Crystal record: Lu2GeMoO8 (I-4)

This crystal was derived from La2GeMoO8 (I-4; itself a constructed crystal) by replacing La by Lu.

We optimised the atoms and lattice with plane-wave HSE06 in our DFT code, keeping the symmetry. We then ran mBJ (VASP) on the result. For comparison we relaxed it with r2SCAN (our DFT code) and the machine-learned potential PET-MAD-S 1.6.

Computing times, on virtual CPUs of a shared AMD EPYC server
Method | k-points | One run
HSE06 (our DFT code) | 6×6×6 | 1.7 min on 4 CPUs
HSE06 (VASP) | 3×3×3 | not given
r2SCAN (our DFT code) | 6×6×6 | 90 s on 1 CPU
mBJ (VASP) | 6×6×6 | not given
mTASK (VASP) | 6×6×6 | not given
HSE03+SOC (our DFT code) | 3×3×3 | 3 min on 2 CPUs
PET-MAD-S 1.6 | n/a | under 1 s on 1 CPU
One run is the wall time to compute the 12-atom cell from scratch, at fixed geometry with those k-points, plus any analysis of its bands, orbitals and charges, which differs between methods. Semilocal runs correct the energies, forces and stresses of HSE06 (VASP) for a coarse k-mesh, and a single run's time leaves them out.

Property | Method and value
Band gap (eV) | HSE06 gives 4.01, r2SCAN gives 2.75, mBJ gives 3.15
Formation energy (eV/atom) | HSE06 gives −2.693, r2SCAN gives −2.876
Volume per atom (Å³) | HSE06 gives 11.51, r2SCAN gives 11.45, PET-MAD-S 1.6 gives 11.45
Bulk modulus (GPa) | PET-MAD-S 1.6 gives 154
Harmonic-mean electron mass (m_e) | r2SCAN gives 3.037
Shear modulus (GPa) | PET-MAD-S 1.6 gives 39
Debye temperature from elasticity (K) | PET-MAD-S 1.6 gives 334
Highest TO phonon at Γ (cm⁻¹) | PET-MAD-S 1.6 gives 852

In HSE06 the gap is indirect.

At 0 K, PBEsol in our DFT code finds it unstable, with imaginary vibration at the zone centre (down to 43i cm⁻¹).

data_Lu2GeMoO8
_symmetry_space_group_name_H-M 'I-4'
_symmetry_Int_Tables_number 82
_cell_length_a 5.035
_cell_length_b 5.035
_cell_length_c 10.897
_cell_angle_alpha 90
_cell_angle_beta 90
_cell_angle_gamma 90
loop_
_atom_site_label
_atom_site_fract_x
_atom_site_fract_y
_atom_site_fract_z
O1 0.2409 0.1583 0.1682
O2 0.1701 0.245 0.4132
Ge1 0 0 0.5
Mo1 0.5 0 0.25
Lu1 0 0 0
Lu2 0 0.5 0.25

Lu has 8 O at 2.29 to 2.35 Å; Ge has 4 O at 1.78 Å; Mo has 4 O at 1.77 Å.